Relaxed surfaces of NdZnAl3 (I4mm)

Miller indices refer to the conventional cell with roughly a = 4.2 Å, c = 11.1 Å. A slab's termination, or an adsorbate's site, needn't be the most stable one. Unless it was free, the lattice is the bulk crystal's, which may come from another functional.

A (112) slab (9 Al, 3 Nd and 3 Zn atoms), relaxed in RPBE with the first 9 atoms held:
15
Lattice="6.0522 0 0 0 6.3379 0 0 0 22.0189" pbc="T T F"
Zn 0 3.59 6.596
Al 1.678 1.673 7.016
Al 4.374 1.673 7.016
Nd 3.026 4.841 7.18
Al 0 5.996 7.465
Zn 3.026 2.338 9.169
Al 1.513 0.311 9.789
Al 4.539 0.311 9.789
Nd 0 3.45 9.773
Al 3.026 4.521 10.32
Zn 0 0.901 12.062
Nd 3.026 2.081 12.367
Al 1.634 5.24 12.508
Al 4.418 5.24 12.508
Al 0 3.237 13.09

A (112) slab (9 Al, 3 Nd and 3 Zn atoms), relaxed in RPBE with the first 9 atoms held:
15
Lattice="6.0522 0 0 0 6.3379 0 0 0 22.0189" pbc="T T F"
Al 0 3.232 6.421
Al 1.632 5.239 6.992
Al 4.42 5.239 6.992
Nd 3.026 2.071 7.144
Zn 0 0.897 7.458
Al 3.026 4.511 9.169
Al 1.513 0.311 9.73
Al 4.539 0.311 9.73
Nd 0 3.45 9.746
Zn 3.026 2.32 10.288
Al 0 5.996 12.053
Nd 3.026 4.833 12.33
Al 1.682 1.676 12.465
Al 4.37 1.676 12.465
Zn 0 3.585 12.914

A (112) slab with H added as an adsorbate (9 Al, 1 H, 3 Nd and 3 Zn atoms), relaxed in RPBE with the first 9 atoms held:
16
Lattice="6.0522 0 0 0 6.3379 0 0 0 22.0189" pbc="T T F"
Zn 0 3.59 6.596
Al 1.678 1.673 7.016
Al 4.374 1.673 7.016
Nd 3.026 4.841 7.18
Al 0 5.996 7.465
Zn 3.026 2.338 9.169
Al 1.513 0.311 9.789
Al 4.539 0.311 9.789
Nd 0 3.45 9.773
Al 2.996 4.518 10.313
Zn 0.127 0.94 11.968
Al 4.501 5.339 12.332
Nd 3.18 2.152 12.447
Al 1.742 5.295 12.576
Al 0.072 3.261 13.048
H 4.906 2.843 14.135

A (112) slab with H added as an adsorbate (9 Al, 1 H, 3 Nd and 3 Zn atoms), relaxed in RPBE with the first 9 atoms held:
16
Lattice="6.0522 0 0 0 6.3379 0 0 0 22.0189" pbc="T T F"
Zn 0 3.59 6.596
Al 1.678 1.673 7.016
Al 4.374 1.673 7.016
Nd 3.026 4.841 7.18
Al 0 5.996 7.465
Zn 3.026 2.338 9.169
Al 1.513 0.311 9.789
Al 4.539 0.311 9.789
Nd 0 3.45 9.773
Al 3.026 4.536 10.275
Zn 0 0.955 11.997
Nd 3.026 2.106 12.314
Al 1.666 5.31 12.431
Al 4.386 5.31 12.431
Al 0 3.318 13.128
H 0 3.005 14.722

A (112) slab with H added as an adsorbate (9 Al, 1 H, 3 Nd and 3 Zn atoms), relaxed in RPBE with the first 9 atoms held:
16
Lattice="6.0522 0 0 0 6.3379 0 0 0 22.0189" pbc="T T F"
Al 0 3.232 6.421
Al 1.632 5.239 6.992
Al 4.42 5.239 6.992
Nd 3.026 2.071 7.144
Zn 0 0.897 7.458
Al 3.026 4.511 9.169
Al 1.513 0.311 9.73
Al 4.539 0.311 9.73
Nd 0 3.45 9.746
Zn 3.009 2.332 10.316
Al 6.047 5.966 12.05
Al 1.668 1.639 12.408
Al 4.392 1.644 12.446
Nd 3.004 4.784 12.382
Zn 5.936 3.605 12.995
H 1.482 3.072 13.597

A (112) slab with OH added as an adsorbate (9 Al, 1 H, 3 Nd, 1 O and 3 Zn atoms), relaxed in RPBE with the first 9 atoms held:
17
Lattice="6.0522 0 0 0 6.3379 0 0 0 22.0189" pbc="T T F"
Zn 0 3.59 6.596
Al 1.678 1.673 7.016
Al 4.374 1.673 7.016
Nd 3.026 4.841 7.18
Al 0 5.996 7.465
Zn 3.026 2.338 9.169
Al 1.513 0.311 9.789
Al 4.539 0.311 9.789
Nd 0 3.45 9.773
Al 3.054 4.522 10.318
Zn 5.901 0.958 11.924
Al 1.54 5.362 12.334
Nd 2.895 2.161 12.483
Al 4.295 5.303 12.6
Al 6.007 3.277 13.105
O 1.21 2.661 14.34
H 0.921 1.888 14.852

A (112) slab with OH added as an adsorbate (9 Al, 1 H, 3 Nd, 1 O and 3 Zn atoms), relaxed in RPBE with the first 9 atoms held:
17
Lattice="6.0522 0 0 0 6.3379 0 0 0 22.0189" pbc="T T F"
Zn 0 3.59 6.596
Al 1.678 1.673 7.016
Al 4.374 1.673 7.016
Nd 3.026 4.841 7.18
Al 0 5.996 7.465
Zn 3.026 2.338 9.169
Al 1.513 0.311 9.789
Al 4.539 0.311 9.789
Nd 0 3.45 9.773
Al 3.047 4.498 10.347
Zn 0.027 0.91 12.033
Nd 3.095 2.026 12.358
Al 4.479 5.276 12.444
Al 1.675 5.309 12.467
Al 0.256 3.206 13.055
O 4.641 3.785 13.856
H 4.548 4.029 14.795

A (112) slab with OH added as an adsorbate (9 Al, 1 H, 3 Nd, 1 O and 3 Zn atoms), relaxed in RPBE with the first 9 atoms held:
17
Lattice="6.0522 0 0 0 6.3379 0 0 0 22.0189" pbc="T T F"
Zn 0 3.59 6.596
Al 1.678 1.673 7.016
Al 4.374 1.673 7.016
Nd 3.026 4.841 7.18
Al 0 5.996 7.465
Zn 3.026 2.338 9.169
Al 1.513 0.311 9.789
Al 4.539 0.311 9.789
Nd 0 3.45 9.773
Al 3.026 4.532 10.272
Zn 0 0.942 11.975
Nd 3.026 2.103 12.311
Al 1.667 5.303 12.428
Al 4.385 5.303 12.428
Al 0 3.298 13.177
O 0 2.807 14.876
H 0 3.486 15.567

A (110) slab with Al8Nd2 beyond the crystal's formula (26 Al, 8 Nd and 6 Zn atoms), relaxed in r2SCAN:
40
Lattice="5.9735 0 0 0 10.9572 0 0 0 27.4671" pbc="T T F"
Al 2.987 1.304 7.77
Al 2.987 9.707 7.784
Nd 0 0.03 7.979
Al 1.37 2.77 9.21
Al 4.603 2.77 9.21
Al 1.359 8.257 9.212
Al 4.615 8.257 9.212
Al 2.987 6.632 10.456
Zn 2.987 4.185 10.581
Nd 0 5.498 10.738
Al 0 1.172 10.827
Zn 0 9.708 10.841
Nd 2.987 0.013 10.851
Al 1.525 2.802 12.221
Al 4.448 2.802 12.221
Al 1.549 8.207 12.184
Al 4.425 8.207 12.184
Al 2.987 1.172 13.734
Zn 0 4.229 13.734
Nd 2.987 5.517 13.734
Al 0 6.684 13.734
Zn 2.987 9.669 13.734
Nd 0 10.95 13.734
Al 1.525 2.802 15.246
Al 4.448 2.802 15.246
Al 1.549 8.207 15.283
Al 4.425 8.207 15.283
Nd 2.987 0.013 16.616
Al 0 1.172 16.64
Zn 0 9.708 16.626
Nd 0 5.498 16.729
Zn 2.987 4.185 16.886
Al 2.987 6.632 17.011
Al 1.37 2.77 18.257
Al 4.603 2.77 18.257
Al 1.359 8.257 18.255
Al 4.615 8.257 18.255
Nd 0 0.03 19.488
Al 2.987 1.304 19.697
Al 2.987 9.707 19.683

A (110) slab (24 Al, 8 Nd and 8 Zn atoms), relaxed in r2SCAN:
40
Lattice="5.9735 0 0 0 10.9572 0 0 0 27.4671" pbc="T T F"
Al 2.987 1.3 7.679
Nd 0 0.055 7.963
Zn 2.987 9.792 7.994
Al 1.392 2.743 9.198
Al 4.582 2.743 9.198
Al 1.357 8.256 9.212
Al 4.616 8.256 9.212
Al 2.987 6.624 10.454
Zn 2.987 4.178 10.578
Nd 0 5.486 10.736
Al 0 1.176 10.826
Zn 0 9.715 10.843
Nd 2.987 0.016 10.856
Al 1.526 2.801 12.225
Al 4.448 2.801 12.225
Al 1.548 8.2 12.168
Al 4.425 8.2 12.168
Al 2.987 1.165 13.734
Zn 0 4.235 13.734
Nd 2.987 5.51 13.734
Al 0 6.696 13.734
Zn 2.987 9.655 13.734
Nd 0 10.926 13.734
Al 1.526 2.801 15.243
Al 4.448 2.801 15.243
Al 1.548 8.2 15.299
Al 4.425 8.2 15.299
Nd 2.987 0.016 16.611
Al 0 1.176 16.641
Zn 0 9.715 16.624
Nd 0 5.486 16.731
Zn 2.987 4.178 16.889
Al 2.987 6.624 17.013
Al 1.392 2.743 18.269
Al 4.582 2.743 18.269
Al 1.357 8.256 18.255
Al 4.616 8.256 18.255
Nd 0 0.055 19.504
Zn 2.987 9.792 19.473
Al 2.987 1.3 19.788

A (110) slab with Al14Nd4 beyond the crystal's formula (26 Al, 8 Nd and 4 Zn atoms), relaxed in r2SCAN:
38
Lattice="5.9735 0 0 0 10.9572 0 0 0 27.4671" pbc="T T F"
Al 1.409 8.356 7.909
Al 4.394 8.355 7.909
Al 5.888 6.513 9.005
Al 5.888 3.933 9.075
Al 2.901 10.099 9.219
Nd 5.888 0.057 9.333
Nd 2.901 5.602 9.325
Al 1.511 2.765 10.74
Al 4.292 2.765 10.739
Al 1.382 8.3 10.67
Al 4.42 8.3 10.67
Al 5.888 1.267 12.205
Zn 2.902 4.31 12.237
Nd 5.888 5.569 12.242
Al 2.901 6.764 12.206
Zn 5.888 9.747 12.201
Nd 2.901 0.097 12.271
Al 1.408 2.873 13.733
Al 4.395 2.873 13.734
Al 1.408 8.334 13.734
Al 4.395 8.334 13.734
Nd 5.888 0.097 15.196
Zn 5.888 4.31 15.23
Nd 2.901 5.569 15.225
Al 2.901 1.267 15.262
Al 5.888 6.764 15.261
Zn 2.901 9.747 15.266
Al 1.306 2.765 16.728
Al 4.497 2.765 16.728
Al 1.434 8.3 16.797
Al 4.369 8.3 16.797
Nd 2.901 0.057 18.134
Nd 5.888 5.602 18.142
Al 5.888 10.099 18.249
Al 2.901 3.933 18.392
Al 2.901 6.513 18.462
Al 1.407 8.355 19.558
Al 4.396 8.356 19.558

A (110) slab with Al8Nd2 beyond the crystal's formula (26 Al, 8 Nd and 6 Zn atoms), relaxed in r2SCAN:
40
Lattice="5.9735 0 0 0 10.9572 0 0 0 27.4671" pbc="T T F"
Al 1.39 8.215 7.853
Al 4.429 8.215 7.854
Al 5.896 3.777 8.969
Al 5.897 6.365 8.981
Al 2.91 1.403 9.088
Zn 2.909 9.854 9.091
Nd 2.91 5.388 9.318
Nd 5.896 10.935 9.316
Al 1.386 8.172 10.592
Al 4.435 8.172 10.593
Al 1.423 2.694 10.839
Al 4.396 2.694 10.84
Nd 5.897 5.406 12.219
Al 2.909 6.672 12.172
Zn 5.897 9.578 12.162
Nd 2.91 10.904 12.229
Al 5.897 1.064 12.285
Zn 2.909 4.218 12.285
Al 1.416 2.711 13.734
Al 4.403 2.711 13.733
Al 1.417 8.211 13.734
Al 4.403 8.211 13.733
Al 2.91 1.064 15.182
Zn 5.896 4.218 15.182
Nd 2.91 5.406 15.248
Nd 5.897 10.904 15.238
Al 5.896 6.672 15.295
Zn 2.911 9.578 15.305
Al 1.409 2.694 16.627
Al 4.41 2.694 16.628
Al 1.448 8.172 16.874
Al 4.372 8.172 16.876
Nd 5.897 5.388 18.149
Nd 2.909 10.935 18.151
Al 5.897 1.403 18.379
Zn 5.896 9.854 18.377
Al 2.909 3.777 18.498
Al 2.91 6.365 18.486
Al 1.442 8.215 19.613
Al 4.376 8.215 19.614

A (110) slab (24 Al, 8 Nd and 8 Zn atoms), relaxed in r2SCAN:
40
Lattice="5.9735 0 0 0 10.9572 0 0 0 27.4671" pbc="T T F"
Al 1.464 2.819 7.843
Al 4.51 2.819 7.843
Al 2.987 1.015 8.922
Al 0 6.99 9.004
Zn 0 4.486 9.1
Nd 2.987 5.511 9.322
Nd 0 10.94 9.306
Zn 2.987 9.555 9.365
Al 1.509 2.744 10.588
Al 4.464 2.744 10.588
Al 1.471 8.184 10.827
Al 4.502 8.184 10.827
Al 0 1.236 12.167
Zn 2.987 4.139 12.154
Nd 0 5.473 12.229
Nd 2.987 0.004 12.257
Al 2.987 6.583 12.282
Zn 0 9.73 12.259
Al 1.493 2.781 13.734
Al 4.48 2.781 13.734
Al 1.493 8.235 13.734
Al 4.48 8.235 13.734
Nd 0 0.004 15.21
Nd 2.987 5.473 15.238
Al 0 6.583 15.185
Zn 2.987 9.73 15.208
Al 2.987 1.236 15.301
Zn 0 4.139 15.313
Al 1.516 8.184 16.64
Al 4.458 8.184 16.64
Al 1.477 2.744 16.879
Al 4.496 2.744 16.879
Nd 0 5.511 18.145
Zn 0 9.555 18.102
Nd 2.987 10.94 18.161
Zn 2.987 4.486 18.367
Al 0 1.015 18.545
Al 2.987 6.99 18.463
Al 1.523 2.819 19.624
Al 4.45 2.819 19.624

A (110) slab with Al2 beyond the crystal's formula (14 Al, 4 Nd and 4 Zn atoms), relaxed in r2SCAN:
22
Lattice="5.9735 0 0 -2.9868 5.4786 0 0 0 27.4671" pbc="T T F"
Al -1.526 2.839 7.871
Al 1.526 2.839 7.871
Al 2.987 1.087 9.04
Nd 0 0.049 9.283
Zn 0 4.204 9.309
Al 1.558 2.734 10.696
Al 4.416 2.734 10.696
Al 0 1.205 12.204
Zn 2.987 4.228 12.213
Nd 2.987 0.028 12.273
Al -1.493 2.795 13.734
Al 1.493 2.795 13.734
Nd 0 0.028 15.194
Al 2.987 1.205 15.263
Zn 0 4.228 15.254
Al -1.429 2.734 16.771
Al 1.429 2.734 16.771
Nd 2.987 0.049 18.184
Zn 2.987 4.204 18.158
Al 0 1.087 18.427
Al -1.461 2.839 19.596
Al 1.461 2.839 19.596

A (110) slab with AlNdZn3 beyond the crystal's formula (22 Al, 8 Nd and 10 Zn atoms), relaxed in r2SCAN:
40
Lattice="5.9735 0 0 0 10.9572 0 0 0 27.4671" pbc="T T F"
Zn 2.987 1.239 7.881
Zn 2.987 9.761 7.885
Nd 0 0.019 7.961
Al 1.375 2.75 9.205
Al 4.599 2.75 9.205
Al 1.362 8.279 9.211
Al 4.612 8.279 9.211
Al 2.987 6.644 10.457
Zn 2.987 4.192 10.564
Nd 0 5.487 10.732
Al 0 1.174 10.822
Nd 2.987 0.001 10.854
Zn 0 9.713 10.852
Al 1.522 2.809 12.213
Al 4.452 2.809 12.213
Al 1.548 8.203 12.186
Al 4.426 8.203 12.186
Al 2.987 1.196 13.734
Zn 0 4.226 13.734
Nd 2.987 5.507 13.734
Al 0 6.684 13.734
Zn 2.987 9.678 13.734
Nd 0 10.953 13.734
Al 1.522 2.809 15.254
Al 4.452 2.809 15.254
Al 1.548 8.203 15.281
Al 4.426 8.203 15.281
Nd 2.987 0.001 16.614
Al 0 1.174 16.645
Zn 0 9.713 16.615
Nd 0 5.487 16.735
Zn 2.987 4.192 16.903
Al 2.987 6.644 17.01
Al 1.375 2.75 18.262
Al 4.599 2.75 18.262
Al 1.362 8.279 18.256
Al 4.612 8.279 18.256
Nd 0 0.019 19.507
Zn 2.987 1.239 19.587
Zn 2.987 9.761 19.583
